Relaxed crystal structures

ThWSi2 (Pnma), relaxed in r2SCAN+rVV10:
{"group": "Pnma", "cell": {"a": 7.595, "b": 3.885, "c": 10.245}, "sites": [["Th", "4c", 0.1364, 0.25, 0.1324], ["W", "4c", 0.4911, 0.25, 0.8993], ["Si", "4c", 0.1649, 0.25, 0.8109], ["Si", "4c", 0.2275, 0.25, 0.4293]]}

ThMoSn2 (Pnma), relaxed in r2SCAN+rVV10:
{"group": "Pnma", "cell": {"a": 7.988, "b": 4.471, "c": 10.96}, "sites": [["Th", "4c", 0.1607, 0.25, 0.132], ["Mo", "4c", 0.4714, 0.25, 0.9345], ["Sn", "4c", 0.1268, 0.25, 0.7889], ["Sn", "4c", 0.2562, 0.25, 0.4323]]}

ThNbGe2 (Pnma), relaxed in r2SCAN+rVV10:
{"group": "Pnma", "cell": {"a": 7.974, "b": 3.95, "c": 10.668}, "sites": [["Th", "4c", 0.1311, 0.25, 0.14], ["Nb", "4c", 0.4846, 0.25, 0.9021], ["Ge", "4c", 0.1647, 0.25, 0.8037], ["Ge", "4c", 0.243, 0.25, 0.4445]]}

ThTcGe2 (Pnma), relaxed in r2SCAN+rVV10:
{"group": "Pnma", "cell": {"a": 6.985, "b": 4.389, "c": 10.453}, "sites": [["Th", "4c", 0.1827, 0.25, 0.1266], ["Tc", "4c", 0.4861, 0.25, 0.8903], ["Ge", "4c", 0.1313, 0.25, 0.8211], ["Ge", "4c", 0.1869, 0.25, 0.4194]]}

ThTaGe2 (Pnma), relaxed in r2SCAN+rVV10:
{"group": "Pnma", "cell": {"a": 7.918, "b": 3.991, "c": 10.594}, "sites": [["Th", "4c", 0.131, 0.25, 0.1406], ["Ta", "4c", 0.4838, 0.25, 0.9039], ["Ge", "4c", 0.1654, 0.25, 0.8018], ["Ge", "4c", 0.2448, 0.25, 0.4452]]}

ThMoSi2 (Pnma), relaxed in r2SCAN+rVV10:
{"group": "Pnma", "cell": {"a": 7.614, "b": 3.839, "c": 10.377}, "sites": [["Th", "4c", 0.1371, 0.25, 0.1318], ["Mo", "4c", 0.4943, 0.25, 0.8928], ["Si", "4c", 0.1645, 0.25, 0.815], ["Si", "4c", 0.2182, 0.25, 0.4307]]}

ThWGe2 (Pnma), relaxed in r2SCAN+rVV10:
{"group": "Pnma", "cell": {"a": 7.627, "b": 4.229, "c": 10.028}, "sites": [["Th", "4c", 0.1404, 0.25, 0.1385], ["W", "4c", 0.4778, 0.25, 0.9166], ["Ge", "4c", 0.1532, 0.25, 0.8009], ["Ge", "4c", 0.2481, 0.25, 0.4365]]}

ThWSn2 (Pnma), relaxed in r2SCAN+rVV10:
{"group": "Pnma", "cell": {"a": 7.96, "b": 4.473, "c": 11.01}, "sites": [["Th", "4c", 0.164, 0.25, 0.133], ["W", "4c", 0.4701, 0.25, 0.9371], ["Sn", "4c", 0.1247, 0.25, 0.7877], ["Sn", "4c", 0.2615, 0.25, 0.4325]]}

ThWSi2 (Pnma), relaxed in LDA:
{"group": "Pnma", "cell": {"a": 7.514, "b": 3.859, "c": 10.124}, "sites": [["Th", "4c", 0.1373, 0.25, 0.133], ["W", "4c", 0.4896, 0.25, 0.9007], ["Si", "4c", 0.1637, 0.25, 0.8102], ["Si", "4c", 0.2307, 0.25, 0.4298]]}
